Relaxed structures from a DFT study of CH2 adsorbed on Rh(211)

They can include metastable forms and reference structures, such as a clean host or a free molecule. Learned potentials proposed many of the starting structures, and made any amorphous part.

A slab (CH2Rh72), relaxed in rev-vdW-DF2 with the first 36 atoms held:
75
Lattice="10.4379 0 0 -2.0876 10.227 0 0 0 25" pbc="T T F"
Rh 9.394 0.852 6
Rh 7.307 2.557 6
Rh 5.219 4.261 6
Rh 3.131 5.966 6
Rh 1.044 7.67 6
Rh -1.044 9.375 6
Rh 3.479 0 6.778
Rh 1.392 1.704 6.778
Rh -0.696 3.409 6.778
Rh 7.654 5.114 6.778
Rh 5.567 6.818 6.778
Rh 3.479 8.523 6.778
Rh 5.915 0.852 7.556
Rh 3.827 2.557 7.556
Rh 1.74 4.261 7.556
Rh -0.348 5.966 7.556
Rh 8.002 7.67 7.556
Rh 5.915 9.375 7.556
Rh 0 0 8.334
Rh 8.35 1.704 8.334
Rh 6.263 3.409 8.334
Rh 4.175 5.114 8.334
Rh 2.088 6.818 8.334
Rh 0 8.523 8.334
Rh 2.436 0.852 9.112
Rh 0.348 2.557 9.112
Rh 8.698 4.261 9.112
Rh 6.611 5.966 9.112
Rh 4.523 7.67 9.112
Rh 2.436 9.375 9.112
Rh 6.959 0 9.89
Rh 4.871 1.704 9.89
Rh 2.783 3.409 9.89
Rh 0.696 5.114 9.89
Rh -1.392 6.818 9.89
Rh 6.959 8.523 9.89
Rh 9.386 0.838 10.654
Rh 7.295 2.543 10.66
Rh 5.207 4.25 10.654
Rh 3.118 5.952 10.656
Rh 1.032 7.656 10.659
Rh -1.055 9.359 10.656
Rh 1.375 1.679 11.399
Rh 9.723 3.381 11.399
Rh 7.631 5.09 11.399
Rh 5.545 6.797 11.399
Rh 3.462 8.498 11.397
Rh 1.372 10.206 11.397
Rh 5.914 0.852 12.178
Rh 3.828 2.562 12.17
Rh 1.741 4.254 12.181
Rh -0.352 5.961 12.178
Rh 7.995 7.67 12.181
Rh 5.92 9.377 12.171
Rh 8.349 1.692 13.035
Rh 6.251 3.405 13.035
Rh 4.174 5.114 13.037
Rh 2.086 6.815 13.045
Rh -0.002 8.521 13.045
Rh -2.087 10.226 13.037
Rh 2.436 0.843 13.702
Rh 0.343 2.547 13.697
Rh 8.691 4.252 13.695
Rh 6.602 5.959 13.697
Rh 4.514 7.669 13.702
Rh 2.411 9.345 13.683
Rh 2.76 3.363 14.414
Rh 0.659 5.069 14.414
Rh 9.01 6.773 14.414
Rh 6.918 8.491 14.414
Rh 4.866 1.655 14.49
Rh 4.824 10.212 14.49
C 6.183 1.18 15.934
H 6.852 2 16.24
H 5.727 0.623 16.771

A slab (CH2Rh72), relaxed in rev-vdW-DF2 with the first 36 atoms held:
75
Lattice="10.4379 0 0 -2.0876 10.227 0 0 0 25" pbc="T T F"
Rh 9.394 0.852 6
Rh 7.307 2.557 6
Rh 5.219 4.261 6
Rh 3.131 5.966 6
Rh 1.044 7.67 6
Rh -1.044 9.375 6
Rh 3.479 0 6.778
Rh 1.392 1.704 6.778
Rh -0.696 3.409 6.778
Rh 7.654 5.114 6.778
Rh 5.567 6.818 6.778
Rh 3.479 8.523 6.778
Rh 5.915 0.852 7.556
Rh 3.827 2.557 7.556
Rh 1.74 4.261 7.556
Rh -0.348 5.966 7.556
Rh 8.002 7.67 7.556
Rh 5.915 9.375 7.556
Rh 0 0 8.334
Rh 8.35 1.704 8.334
Rh 6.263 3.409 8.334
Rh 4.175 5.114 8.334
Rh 2.088 6.818 8.334
Rh 0 8.523 8.334
Rh 2.436 0.852 9.112
Rh 0.348 2.557 9.112
Rh 8.698 4.261 9.112
Rh 6.611 5.966 9.112
Rh 4.523 7.67 9.112
Rh 2.436 9.375 9.112
Rh 6.959 0 9.89
Rh 4.871 1.704 9.89
Rh 2.783 3.409 9.89
Rh 0.696 5.114 9.89
Rh -1.392 6.818 9.89
Rh 6.959 8.523 9.89
Rh 9.386 0.842 10.66
Rh 7.297 2.544 10.659
Rh 5.207 4.249 10.656
Rh 3.123 5.956 10.655
Rh 1.03 7.654 10.66
Rh -1.056 9.362 10.659
Rh 1.371 1.688 11.413
Rh 9.729 3.387 11.408
Rh 7.64 5.09 11.392
Rh 5.549 6.799 11.394
Rh 3.463 8.502 11.393
Rh 1.371 10.203 11.391
Rh 5.913 0.852 12.178
Rh 3.812 2.552 12.169
Rh 1.752 4.258 12.163
Rh -0.335 5.953 12.206
Rh 8.002 7.667 12.182
Rh 5.913 9.377 12.179
Rh 0.002 0.003 13.049
Rh 8.351 1.708 13.048
Rh 6.247 3.406 13.034
Rh 4.166 5.114 13.037
Rh 2.091 6.814 13.035
Rh -0.001 8.514 13.038
Rh 2.445 0.813 13.684
Rh 8.643 4.264 13.686
Rh 6.59 5.962 13.69
Rh 4.514 7.667 13.696
Rh 2.432 9.365 13.694
Rh 0.317 2.521 13.779
Rh 4.837 1.661 14.416
Rh 0.628 5.11 14.446
Rh 8.986 6.788 14.418
Rh 6.92 8.484 14.416
Rh 4.835 10.186 14.417
Rh 2.808 3.351 14.489
C 1.083 3.349 15.511
H 0.793 4.36 16.093
H 0.927 2.603 16.311

A slab (CH2Rh72), relaxed in rev-vdW-DF2 with the first 36 atoms held:
75
Lattice="10.4379 0 0 -2.0876 10.227 0 0 0 25" pbc="T T F"
Rh 9.394 0.852 6
Rh 7.307 2.557 6
Rh 5.219 4.261 6
Rh 3.131 5.966 6
Rh 1.044 7.67 6
Rh -1.044 9.375 6
Rh 3.479 0 6.778
Rh 1.392 1.704 6.778
Rh -0.696 3.409 6.778
Rh 7.654 5.114 6.778
Rh 5.567 6.818 6.778
Rh 3.479 8.523 6.778
Rh 5.915 0.852 7.556
Rh 3.827 2.557 7.556
Rh 1.74 4.261 7.556
Rh -0.348 5.966 7.556
Rh 8.002 7.67 7.556
Rh 5.915 9.375 7.556
Rh 0 0 8.334
Rh 8.35 1.704 8.334
Rh 6.263 3.409 8.334
Rh 4.175 5.114 8.334
Rh 2.088 6.818 8.334
Rh 0 8.523 8.334
Rh 2.436 0.852 9.112
Rh 0.348 2.557 9.112
Rh 8.698 4.261 9.112
Rh 6.611 5.966 9.112
Rh 4.523 7.67 9.112
Rh 2.436 9.375 9.112
Rh 6.959 0 9.89
Rh 4.871 1.704 9.89
Rh 2.783 3.409 9.89
Rh 0.696 5.114 9.89
Rh -1.392 6.818 9.89
Rh 6.959 8.523 9.89
Rh 5.209 4.252 10.647
Rh -1.051 9.363 10.647
Rh 9.38 0.838 10.655
Rh 7.296 2.54 10.655
Rh 3.117 5.95 10.658
Rh 1.032 7.653 10.658
Rh 1.371 1.682 11.393
Rh 9.706 3.365 11.415
Rh 7.637 5.088 11.393
Rh 5.548 6.799 11.395
Rh 3.458 8.496 11.405
Rh 1.377 10.205 11.395
Rh 5.914 0.852 12.176
Rh 3.83 2.56 12.173
Rh 1.733 4.257 12.178
Rh -0.35 5.958 12.178
Rh 8.005 7.674 12.173
Rh 5.915 9.373 12.176
Rh 0.009 0.002 13.02
Rh 6.263 3.418 13.02
Rh 4.177 5.104 13.032
Rh 2.09 6.821 13.036
Rh -0.01 8.523 13.032
Rh 8.364 1.721 13.188
Rh 2.434 0.84 13.693
Rh 0.37 2.559 13.708
Rh 8.696 4.283 13.708
Rh 6.599 5.962 13.693
Rh 4.517 7.645 13.706
Rh 2.412 9.364 13.706
Rh 4.818 1.669 14.409
Rh 2.76 3.371 14.414
Rh 0.673 5.085 14.42
Rh 9.013 6.788 14.414
Rh 6.934 8.464 14.41
Rh 4.839 10.188 14.415
C 8.119 1.42 15.186
H 9.002 1.05 15.733
H 7.581 2.211 15.734

A slab (CH2Rh72), relaxed in rev-vdW-DF2 with the first 36 atoms held:
75
Lattice="10.4379 0 0 -2.0876 10.227 0 0 0 25" pbc="T T F"
Rh 9.394 0.852 6
Rh 7.307 2.557 6
Rh 5.219 4.261 6
Rh 3.131 5.966 6
Rh 1.044 7.67 6
Rh -1.044 9.375 6
Rh 3.479 0 6.778
Rh 1.392 1.704 6.778
Rh -0.696 3.409 6.778
Rh 7.654 5.114 6.778
Rh 5.567 6.818 6.778
Rh 3.479 8.523 6.778
Rh 5.915 0.852 7.556
Rh 3.827 2.557 7.556
Rh 1.74 4.261 7.556
Rh -0.348 5.966 7.556
Rh 8.002 7.67 7.556
Rh 5.915 9.375 7.556
Rh 0 0 8.334
Rh 8.35 1.704 8.334
Rh 6.263 3.409 8.334
Rh 4.175 5.114 8.334
Rh 2.088 6.818 8.334
Rh 0 8.523 8.334
Rh 2.436 0.852 9.112
Rh 0.348 2.557 9.112
Rh 8.698 4.261 9.112
Rh 6.611 5.966 9.112
Rh 4.523 7.67 9.112
Rh 2.436 9.375 9.112
Rh 6.959 0 9.89
Rh 4.871 1.704 9.89
Rh 2.783 3.409 9.89
Rh 0.696 5.114 9.89
Rh -1.392 6.818 9.89
Rh 6.959 8.523 9.89
Rh 9.383 0.838 10.659
Rh 7.295 2.541 10.656
Rh 5.211 4.247 10.654
Rh 3.12 5.952 10.659
Rh 1.031 7.659 10.654
Rh -1.057 9.361 10.656
Rh 1.375 1.68 11.397
Rh 9.722 3.388 11.397
Rh 7.638 5.088 11.399
Rh 5.548 6.79 11.399
Rh 3.456 8.499 11.399
Rh 1.37 10.206 11.399
Rh 5.908 0.853 12.182
Rh 3.833 2.559 12.171
Rh 1.739 4.261 12.178
Rh -0.346 5.971 12.171
Rh 8.004 7.663 12.181
Rh 5.911 9.37 12.177
Rh 8.348 1.703 13.045
Rh 6.263 3.408 13.037
Rh 4.174 5.102 13.035
Rh 2.077 6.814 13.035
Rh -0.001 8.523 13.037
Rh 8.349 10.224 13.045
Rh 2.426 0.851 13.702
Rh 0.324 2.527 13.683
Rh 8.699 4.252 13.702
Rh 6.606 5.956 13.697
Rh 4.516 7.661 13.695
Rh 2.427 9.368 13.697
Rh 4.83 1.673 14.414
Rh 9.023 6.772 14.414
Rh 6.922 8.478 14.414
Rh 4.835 10.183 14.414
Rh 2.736 3.395 14.489
Rh 0.692 5.064 14.489
C 2.018 4.602 15.928
H 2.689 5.425 16.224
H 1.568 4.051 16.773
